Relaxed crystal structures

Ni13ZnGe8 (P3121), relaxed in r2SCAN:
{"group": "P3_121", "cell": {"a": 7.802, "c": 15.063}, "sites": [["Ni", "3a", 0.007, 0, "1/3"], ["Ni", "3a", 0.4911, 0, "1/3"], ["Ni", "3b", 0.0043, 0, "5/6"], ["Ni", "6c", 0.005, 0.4999, 0.8335], ["Ni", "6c", 0.0032, 0.4994, 0.0005], ["Ni", "6c", 0.1603, 0.8261, 0.0843], ["Ni", "6c", 0.164, 0.339, 0.0896], ["Ni", "6c", 0.3224, 0.6659, 0.2476], ["Zn", "3b", 0.5031, 0, "5/6"], ["Ge", "6c", 0.1194, 0.3081, 0.5828], ["Ge", "6c", 0.1283, 0.8118, 0.921], ["Ge", "6c", 0.1664, 0.8312, 0.5889], ["Ge", "6c", 0.3089, 0.6836, 0.4126]]}

Ba2Ni5Ge4 (C2/m), relaxed in r2SCAN:
{"group": "C2/m", "cell": {"a": 12.461, "b": 4.019, "c": 9.578, "beta": 118.68}, "sites": [["Ba", "4i", 0.3244, 0, 0.3568], ["Ni", "2a", 0, 0, 0], ["Ni", "4i", 0.1639, 0, 0.9255], ["Ni", "4i", 0.4651, 0, 0.8078], ["Ge", "4i", 0.0323, 0, 0.3022], ["Ge", "4i", 0.3562, 0, 0.9485]]}

SrNiGe (Pnma), relaxed in r2SCAN:
{"group": "Pnma", "cell": {"a": 5.72, "b": 4.142, "c": 11.416}, "sites": [["Sr", "4c", 0.1199, 0.25, 0.1443], ["Ni", "4c", 0.0992, 0.25, 0.4563], ["Ge", "4c", 0.3656, 0.25, 0.8733]]}

Ca2Ni3Ge2 (Pmma), relaxed in r2SCAN:
{"group": "Pmma", "cell": {"a": 8.975, "b": 3.975, "c": 6.99}, "sites": [["Ca", "2a", 0, 0, 0], ["Ca", "2f", 0.25, 0.5, 0.3304], ["Ni", "2e", 0.25, 0, 0.6828], ["Ni", "4j", 0.0744, 0.5, 0.6525], ["Ge", "2c", 0, 0, 0.5], ["Ge", "2f", 0.25, 0.5, 0.8961]]}

TbNiGe (Pnma), relaxed in r2SCAN:
{"group": "Pnma", "cell": {"a": 6.956, "b": 4.219, "c": 7.232}, "sites": [["Tb", "4c", 0.0089, 0.25, 0.207], ["Ni", "4c", 0.3088, 0.25, 0.9188], ["Ge", "4c", 0.197, 0.25, 0.589]]}
